Relaxed structures: Fm-3m CsF(100) on P-62m CaAgAs(10-10)

5 cells of CsF(100) on 3 of CaAgAs(10-10), with [011] along [0001]; the film is strained by +2.4% and +1.3% in the plane and −0.5% along its normal. The learned potential PET-MAD placed the film on the substrate, for up to three pairs of terminations. DFT then relaxed up to 6 Å on each side of the interface, with the rest of the substrate held and the rest of the film rigid, and the same atoms of each slab alone.

The interface (36 Ag, 36 As, 36 Ca, 35 Cs and 35 F atoms), relaxed in r2SCAN+rVV10:
178
Lattice="4.2642 0 0 0 21.5411 0 0 0 57.6" pbc="T T F"
Ca 4.262 1.94 6.601
Ca 4.262 9.12 6.601
Ca 4.262 16.301 6.601
As 2.13 0.12 6.99
As 2.13 7.3 6.99
As 2.13 14.481 6.99
Ag 2.128 4.766 7.729
Ag 2.128 11.946 7.729
Ag 2.128 19.126 7.729
As 4.262 3.612 9.019
Ca 4.262 6.623 9.024
As 4.262 10.793 9.019
Ca 4.262 13.804 9.024
As 4.262 17.973 9.019
Ca 4.262 20.984 9.024
Ag 2.131 1.835 9.097
Ag 2.131 9.016 9.097
Ag 2.131 16.196 9.097
Ag 2.132 4.492 10.639
Ag 2.132 11.672 10.639
Ag 2.132 18.852 10.639
As 2.131 0.01 11.159
As 2.131 7.19 11.159
As 2.131 14.371 11.159
Ca 0 2.104 11.627
Ca 0 9.285 11.627
Ca 0 16.465 11.627
Ca 0 5.695 12.699
Ca 0 12.875 12.699
Ca 0 20.055 12.699
As 2.132 3.59 13.199
As 2.132 10.771 13.199
As 2.132 17.951 13.199
Ag 2.132 0.896 13.72
Ag 2.132 8.076 13.72
Ag 2.132 15.257 13.72
As 0 0 15.272
Ca 0 2.971 15.272
Ag 2.132 5.388 15.272
As 0 7.18 15.272
Ca 0 10.152 15.272
Ag 2.132 12.569 15.272
As 0 14.361 15.272
Ca 0 17.332 15.272
Ag 2.132 19.749 15.272
Ag 2.132 0.896 16.824
Ag 2.132 8.076 16.824
Ag 2.132 15.257 16.824
As 2.132 3.59 17.345
As 2.132 10.771 17.345
As 2.132 17.951 17.345
Ca 0 5.695 17.845
Ca 0 12.875 17.845
Ca 0 20.055 17.845
Ca 0 2.104 18.917
Ca 0 9.285 18.917
Ca 0 16.465 18.917
As 2.132 0 19.418
As 2.132 7.18 19.418
As 2.132 14.361 19.418
Ag 2.132 4.486 19.939
Ag 2.132 11.667 19.939
Ag 2.132 18.847 19.939
Ag 2.132 1.798 21.49
As 0 3.59 21.49
Ca 0 6.562 21.49
Ag 2.132 8.979 21.49
As 0 10.771 21.49
Ca 0 13.742 21.49
Ag 2.132 16.159 21.49
As 0 17.951 21.49
Ca 0 20.922 21.49
Ag 2.132 4.486 23.042
Ag 2.132 11.667 23.042
Ag 2.132 18.847 23.042
As 2.132 0 23.563
As 2.132 7.18 23.563
As 2.132 14.361 23.563
Ca 0 2.104 24.064
Ca 0 9.285 24.064
Ca 0 16.465 24.064
Ca 0.002 12.856 25.132
Ca 0.003 5.677 25.15
Ca 0.001 20.048 25.156
As 2.136 3.577 25.626
As 2.135 10.77 25.619
As 2.134 17.953 25.629
Ag 2.134 0.871 26.131
Ag 2.135 8.059 26.105
Ag 2.134 15.244 26.095
Ag 2.141 5.386 27.709
As 0.007 7.18 27.747
Ag 2.14 12.577 27.695
As 0.005 14.368 27.705
Ca 0.004 17.357 27.733
Ag 2.137 19.743 27.732
Ca 0.009 2.995 27.776
Ca 0.009 10.199 27.762
As 0.005 21.505 27.803
Ag 2.139 1.113 29.049
Ag 2.14 8.323 28.985
Ag 2.138 15.442 29
As 2.147 3.649 29.794
As 2.146 10.87 29.789
As 2.137 17.958 29.81
Ca 0.02 5.548 30.237
Ca 0.018 12.774 30.196
Ca 0.011 19.844 30.301
F 0.044 13.862 32.098
F 0.049 6.306 32.292
Cs 4.241 16.702 32.345
F 0.039 20.083 32.456
Cs 2.195 8.584 32.649
Cs 2.186 0.592 32.859
Cs 2.191 4.356 33.342
Cs 2.184 12.34 33.394
F 0.052 2.432 33.538
F 0.054 10.382 33.498
Cs 0.147 19.331 35.757
F 2.316 17.066 35.919
F 2.274 21.382 36.04
Cs 0.118 6.388 36.133
Cs 0.137 2.002 36.241
F 2.253 8.417 36.158
Cs 0.121 10.526 36.236
F 2.307 12.91 36.228
Cs 0.176 15.001 36.169
F 2.258 4.298 36.256
F 0.15 2.04 39.093
Cs 2.282 4.194 39.093
F 0.15 6.348 39.093
Cs 2.282 8.502 39.093
F 0.15 10.656 39.093
Cs 2.282 12.81 39.093
F 0.15 14.964 39.093
Cs 2.282 17.118 39.093
F 0.15 19.273 39.093
Cs 2.282 21.427 39.093
Cs 0.15 2.04 42.052
F 2.282 4.194 42.052
Cs 0.15 6.348 42.052
F 2.282 8.502 42.052
Cs 0.15 10.656 42.052
F 2.282 12.81 42.052
Cs 0.15 14.964 42.052
F 2.282 17.118 42.052
Cs 0.15 19.273 42.052
F 2.282 21.427 42.052
F 0.15 2.04 45.011
Cs 2.282 4.194 45.011
F 0.15 6.348 45.011
Cs 2.282 8.502 45.011
F 0.15 10.656 45.011
Cs 2.282 12.81 45.011
F 0.15 14.964 45.011
Cs 2.282 17.118 45.011
F 0.15 19.273 45.011
Cs 2.282 21.427 45.011
Cs 0.159 2.048 47.976
F 2.276 4.197 48.032
Cs 0.159 6.356 47.976
F 2.276 8.506 48.032
Cs 0.159 10.665 47.976
F 2.276 12.814 48.032
Cs 0.159 14.973 47.976
F 2.276 17.122 48.032
Cs 0.159 19.281 47.976
F 2.276 21.43 48.032
F 0.145 2.038 50.861
F 0.145 6.346 50.861
F 0.145 10.654 50.861
F 0.145 14.962 50.861
F 0.145 19.271 50.861
Cs 2.28 4.194 50.958
Cs 2.28 8.502 50.958
Cs 2.28 12.811 50.958
Cs 2.28 17.119 50.958
Cs 2.28 21.427 50.958

The strained slab of Fm-3m CsF(100) alone (35 Cs and 35 F atoms), relaxed in r2SCAN+rVV10:
70
Lattice="4.2642 0 0 0 21.5411 0 0 0 32" pbc="T T F"
Cs 2.322 4.181 7.083
Cs 2.326 8.496 7.092
Cs 2.304 12.796 7.074
Cs 2.326 17.102 7.091
Cs 2.334 21.417 7.089
F 0.192 2.021 7.185
F 0.188 6.334 7.184
F 0.183 10.643 7.186
F 0.174 14.943 7.189
F 0.182 19.259 7.185
F 2.323 4.193 10.016
F 2.323 8.504 10.02
F 2.325 12.805 10.014
F 2.326 17.112 10.02
F 2.324 21.427 10.024
Cs 0.197 2.037 10.078
Cs 0.195 6.34 10.084
Cs 0.196 10.652 10.079
Cs 0.196 14.947 10.08
Cs 0.197 19.268 10.078
F 0.203 2.03 13.06
Cs 2.335 4.184 13.06
F 0.203 6.338 13.06
Cs 2.335 8.492 13.06
F 0.203 10.646 13.06
Cs 2.335 12.8 13.06
F 0.203 14.955 13.06
Cs 2.335 17.109 13.06
F 0.203 19.263 13.06
Cs 2.335 21.417 13.06
Cs 0.203 2.03 16.019
F 2.335 4.184 16.019
Cs 0.203 6.338 16.019
F 2.335 8.492 16.019
Cs 0.203 10.646 16.019
F 2.335 12.8 16.019
Cs 0.203 14.955 16.019
F 2.335 17.109 16.019
Cs 0.203 19.263 16.019
F 2.335 21.417 16.019
F 0.203 2.03 18.978
Cs 2.335 4.184 18.978
F 0.203 6.338 18.978
Cs 2.335 8.492 18.978
F 0.203 10.646 18.978
Cs 2.335 12.8 18.978
F 0.203 14.955 18.978
Cs 2.335 17.109 18.978
F 0.203 19.263 18.978
Cs 2.335 21.417 18.978
Cs 0.212 2.039 21.944
Cs 0.212 6.347 21.944
Cs 0.212 10.655 21.944
Cs 0.212 14.963 21.944
Cs 0.212 19.271 21.944
F 2.329 4.188 21.999
F 2.329 8.496 21.999
F 2.329 12.804 21.999
F 2.329 17.112 21.999
F 2.329 21.421 21.999
F 0.199 2.028 24.828
F 0.199 6.336 24.828
F 0.199 10.644 24.828
F 0.199 14.953 24.828
F 0.199 19.261 24.828
Cs 2.333 4.184 24.926
Cs 2.333 8.493 24.926
Cs 2.333 12.801 24.926
Cs 2.333 17.109 24.926
Cs 2.333 21.417 24.926

The interface (36 Ag, 36 As, 36 Ca, 35 Cs and 35 F atoms), relaxed in r2SCAN+rVV10:
178
Lattice="4.2642 0 0 0 21.5411 0 0 0 57.6" pbc="T T F"
Ag 2.128 1.228 6.779
Ag 2.128 8.409 6.779
Ag 2.128 15.589 6.779
As 2.134 3.754 7.007
As 2.134 10.934 7.007
As 2.134 18.115 7.007
Ca 0.002 5.638 7.374
Ca 0.002 12.818 7.374
Ca 0.002 19.998 7.374
Ca 4.261 2.271 8.605
Ca 4.261 9.451 8.605
Ca 4.261 16.632 8.605
As 2.131 7.157 9.049
As 2.131 14.337 9.049
As 2.131 21.518 9.049
Ag 2.128 4.495 9.602
Ag 2.128 11.676 9.602
Ag 2.128 18.856 9.602
Ag 2.133 1.818 11.128
Ca 4.263 6.577 11.108
Ag 2.133 8.998 11.128
Ca 4.263 13.757 11.108
Ag 2.133 16.179 11.128
Ca 4.263 20.938 11.108
As 4.264 3.614 11.184
As 4.264 10.794 11.184
As 4.264 17.974 11.184
Ag 2.132 4.486 12.658
Ag 2.132 11.667 12.658
Ag 2.132 18.847 12.658
As 2.132 0 13.179
As 2.132 7.18 13.179
As 2.132 14.361 13.179
Ca 0 2.104 13.679
Ca 0 9.285 13.679
Ca 0 16.465 13.679
Ca 0 5.695 14.751
Ca 0 12.875 14.751
Ca 0 20.055 14.751
As 2.132 3.59 15.252
As 2.132 10.771 15.252
As 2.132 17.951 15.252
Ag 2.132 0.896 15.773
Ag 2.132 8.076 15.773
Ag 2.132 15.257 15.773
As 0 0 17.325
Ca 0 2.971 17.325
Ag 2.132 5.388 17.325
As 0 7.18 17.325
Ca 0 10.152 17.325
Ag 2.132 12.569 17.325
As 0 14.361 17.325
Ca 0 17.332 17.325
Ag 2.132 19.749 17.325
Ag 2.132 0.896 18.876
Ag 2.132 8.076 18.876
Ag 2.132 15.257 18.876
As 2.132 3.59 19.397
As 2.132 10.771 19.397
As 2.132 17.951 19.397
Ca 0 5.695 19.898
Ca 0 12.875 19.898
Ca 0 20.055 19.898
Ca 0 2.104 20.97
Ca 0 9.285 20.97
Ca 0 16.465 20.97
As 2.132 0 21.47
As 2.132 7.18 21.47
As 2.132 14.361 21.47
Ag 2.132 4.486 21.991
Ag 2.132 11.667 21.991
Ag 2.132 18.847 21.991
Ag 2.132 1.798 23.543
As 0 3.59 23.543
Ca 0 6.562 23.543
Ag 2.132 8.979 23.543
As 0 10.771 23.543
Ca 0 13.742 23.543
Ag 2.132 16.159 23.543
As 0 17.951 23.543
Ca 0 20.922 23.543
Ag 2.132 4.486 25.095
Ag 2.132 11.667 25.095
Ag 2.132 18.847 25.095
As 2.131 0.001 25.59
As 2.131 7.195 25.589
As 2.131 14.36 25.604
Ca 4.263 2.076 26.129
Ca 4.263 9.275 26.127
Ca 4.263 16.451 26.139
Ca 4.263 5.7 27.117
Ca 4.263 12.897 27.189
Ca 4.263 20.102 27.181
As 2.131 3.569 27.696
As 2.13 10.74 27.78
As 2.131 17.939 27.755
Ag 2.131 0.97 28.221
Ag 2.13 8.105 28.203
Ag 2.13 15.302 28.231
Ag 2.131 5.575 29.389
Ag 2.131 20.021 29.426
Ag 2.131 12.794 29.485
As 4.263 7.125 29.715
As 4.263 0.074 29.775
Ca 4.262 3.063 29.76
Ca 4.261 10.065 29.787
As 4.262 14.377 29.771
Ca 4.261 17.354 29.777
F 4.256 3.505 31.85
F 4.256 17.599 31.936
F 4.254 9.919 31.986
Cs 2.129 7.606 32.49
Cs 2.124 15.483 32.672
Cs 2.124 1.783 32.797
Cs 2.122 19.614 32.836
Cs 2.121 11.772 32.949
F 4.254 13.613 33.38
F 4.254 21.374 33.455
Cs 4.253 4.721 35.745
F 2.12 6.986 35.692
F 2.122 2.717 35.916
Cs 4.251 9.107 35.917
F 2.119 11.124 35.922
Cs 4.253 17.697 35.883
F 2.121 15.624 35.952
F 2.122 19.722 35.997
Cs 4.257 0.433 36.051
Cs 4.254 13.48 36.057
F 4.252 0.459 38.884
Cs 2.12 2.613 38.884
F 4.252 4.768 38.884
Cs 2.12 6.922 38.884
F 4.252 9.076 38.884
Cs 2.12 11.23 38.884
F 4.252 13.384 38.884
Cs 2.12 15.538 38.884
F 4.252 17.692 38.884
Cs 2.12 19.846 38.884
Cs 4.252 0.459 41.843
F 2.12 2.613 41.843
Cs 4.252 4.768 41.843
F 2.12 6.922 41.843
Cs 4.252 9.076 41.843
F 2.12 11.23 41.843
Cs 4.252 13.384 41.843
F 2.12 15.538 41.843
Cs 4.252 17.692 41.843
F 2.12 19.846 41.843
F 4.252 0.459 44.802
Cs 2.12 2.613 44.802
F 4.252 4.768 44.802
Cs 2.12 6.922 44.802
F 4.252 9.076 44.802
Cs 2.12 11.23 44.802
F 4.252 13.384 44.802
Cs 2.12 15.538 44.802
F 4.252 17.692 44.802
Cs 2.12 19.846 44.802
Cs 4.261 0.468 47.768
F 2.114 2.617 47.823
Cs 4.261 4.776 47.768
F 2.114 6.925 47.823
Cs 4.261 9.084 47.768
F 2.114 11.234 47.823
Cs 4.261 13.393 47.768
F 2.114 15.542 47.823
Cs 4.261 17.701 47.768
F 2.114 19.85 47.823
F 4.248 0.457 50.653
Cs 2.118 2.614 50.75
F 4.248 4.766 50.653
Cs 2.118 6.922 50.75
F 4.248 9.074 50.653
Cs 2.118 11.23 50.75
F 4.248 13.382 50.653
Cs 2.118 15.539 50.75
F 4.248 17.69 50.653
Cs 2.118 19.847 50.75

The interface (36 Ag, 36 As, 36 Ca, 35 Cs and 35 F atoms), relaxed in r2SCAN+rVV10:
178
Lattice="4.2642 0 0 0 21.5411 0 0 0 57.6" pbc="T T F"
As 0.001 0.005 6.853
Ca 4.263 2.899 6.941
As 0.001 7.186 6.853
Ca 4.263 10.079 6.941
As 0.001 14.366 6.853
Ca 4.263 17.259 6.941
Ag 2.132 5.588 7.109
Ag 2.132 12.768 7.109
Ag 2.132 19.948 7.109
Ag 2.127 0.902 8.402
Ag 2.127 8.082 8.402
Ag 2.127 15.263 8.402
As 2.132 3.571 8.854
As 2.132 10.751 8.854
As 2.132 17.932 8.854
Ca 4.263 5.732 9.454
Ca 4.263 12.912 9.454
Ca 4.263 20.093 9.454
Ca 4.263 2.072 10.497
Ca 4.263 9.253 10.497
Ca 4.263 16.433 10.497
As 2.131 7.178 11.019
As 2.131 14.358 11.019
As 2.131 21.539 11.019
Ag 2.132 4.486 11.506
Ag 2.132 11.667 11.506
Ag 2.132 18.847 11.506
Ag 2.132 1.798 13.058
As 0 3.59 13.058
Ca 0 6.562 13.058
Ag 2.132 8.979 13.058
As 0 10.771 13.058
Ca 0 13.742 13.058
Ag 2.132 16.159 13.058
As 0 17.951 13.058
Ca 0 20.922 13.058
Ag 2.132 4.486 14.61
Ag 2.132 11.667 14.61
Ag 2.132 18.847 14.61
As 2.132 0 15.131
As 2.132 7.18 15.131
As 2.132 14.361 15.131
Ca 0 2.104 15.631
Ca 0 9.285 15.631
Ca 0 16.465 15.631
Ca 0 5.695 16.703
Ca 0 12.875 16.703
Ca 0 20.055 16.703
As 2.132 3.59 17.204
As 2.132 10.771 17.204
As 2.132 17.951 17.204
Ag 2.132 0.896 17.725
Ag 2.132 8.076 17.725
Ag 2.132 15.257 17.725
As 0 0 19.276
Ca 0 2.971 19.276
Ag 2.132 5.388 19.276
As 0 7.18 19.276
Ca 0 10.152 19.276
Ag 2.132 12.569 19.276
As 0 14.361 19.276
Ca 0 17.332 19.276
Ag 2.132 19.749 19.276
Ag 2.132 0.896 20.828
Ag 2.132 8.076 20.828
Ag 2.132 15.257 20.828
As 2.132 3.59 21.349
As 2.132 10.771 21.349
As 2.132 17.951 21.349
Ca 0 5.695 21.85
Ca 0 12.875 21.85
Ca 0 20.055 21.85
Ca 0 2.104 22.922
Ca 0 9.285 22.922
Ca 0 16.465 22.922
As 2.132 0 23.422
As 2.132 7.18 23.422
As 2.132 14.361 23.422
Ag 2.132 4.486 23.943
Ag 2.132 11.667 23.943
Ag 2.132 18.847 23.943
As 4.251 10.775 25.437
Ag 2.145 1.82 25.468
As 0.014 3.591 25.47
Ca 0.014 6.558 25.537
Ag 2.12 8.973 25.485
Ca 4.25 13.719 25.492
Ag 2.124 16.16 25.457
As 4.26 17.978 25.459
Ca 0.003 20.939 25.474
Ag 2.094 11.668 27.033
Ag 2.128 18.806 27.023
Ag 2.172 4.493 27.086
As 2.107 14.34 27.515
As 2.165 7.143 27.583
As 2.139 21.504 27.566
Ca 0.041 2.236 28.047
Ca 4.186 9.45 28.028
Ca 4.255 16.537 28.009
Ca 4.263 19.917 29.022
Ca 4.218 12.918 29.259
Ca 0.12 5.705 29.387
As 2.053 10.913 29.621
As 2.213 3.637 29.673
As 2.122 18.034 29.663
Ag 2.158 1.08 29.923
Ag 2.001 8.383 29.861
Ag 2.119 15.456 29.864
F 4.132 14.147 31.081
F 0.7 6.698 31.238
Cs 4.209 2.998 32.602
Cs 4.15 16.698 32.574
Cs 3.431 11.783 32.764
F 2.021 1.033 32.949
Cs 3.195 7.948 32.934
Cs 4.077 20.482 32.883
F 2.007 18.485 33.313
F 1.115 9.881 33.352
Cs 1.782 1.169 35.839
F 3.836 3.439 35.816
Cs 1.659 5.476 35.941
F 3.771 7.551 35.923
F 3.764 12.065 35.931
Cs 1.663 14.153 35.919
F 3.825 16.155 35.905
F 3.897 20.628 35.933
Cs 1.634 9.861 36.017
Cs 1.714 18.41 35.996
F 1.687 1.201 38.875
Cs 3.819 3.355 38.875
F 1.687 5.509 38.875
Cs 3.819 7.664 38.875
F 1.687 9.818 38.875
Cs 3.819 11.972 38.875
F 1.687 14.126 38.875
Cs 3.819 16.28 38.875
F 1.687 18.434 38.875
Cs 3.819 20.588 38.875
Cs 1.687 1.201 41.834
F 3.819 3.355 41.834
Cs 1.687 5.509 41.834
F 3.819 7.664 41.834
Cs 1.687 9.818 41.834
F 3.819 11.972 41.834
Cs 1.687 14.126 41.834
F 3.819 16.28 41.834
Cs 1.687 18.434 41.834
F 3.819 20.588 41.834
F 1.687 1.201 44.793
Cs 3.819 3.355 44.793
F 1.687 5.509 44.793
Cs 3.819 7.664 44.793
F 1.687 9.818 44.793
Cs 3.819 11.972 44.793
F 1.687 14.126 44.793
Cs 3.819 16.28 44.793
F 1.687 18.434 44.793
Cs 3.819 20.588 44.793
Cs 1.696 1.21 47.759
F 3.813 3.359 47.815
Cs 1.696 5.518 47.759
F 3.813 7.667 47.815
Cs 1.696 9.826 47.759
F 3.813 11.976 47.815
Cs 1.696 14.135 47.759
F 3.813 16.284 47.815
Cs 1.696 18.443 47.759
F 3.813 20.592 47.815
F 1.683 1.199 50.644
F 1.683 5.508 50.644
F 1.683 9.816 50.644
F 1.683 14.124 50.644
F 1.683 18.432 50.644
Cs 3.818 3.356 50.741
Cs 3.818 7.664 50.741
Cs 3.818 11.972 50.741
Cs 3.818 16.28 50.741
Cs 3.818 20.589 50.741
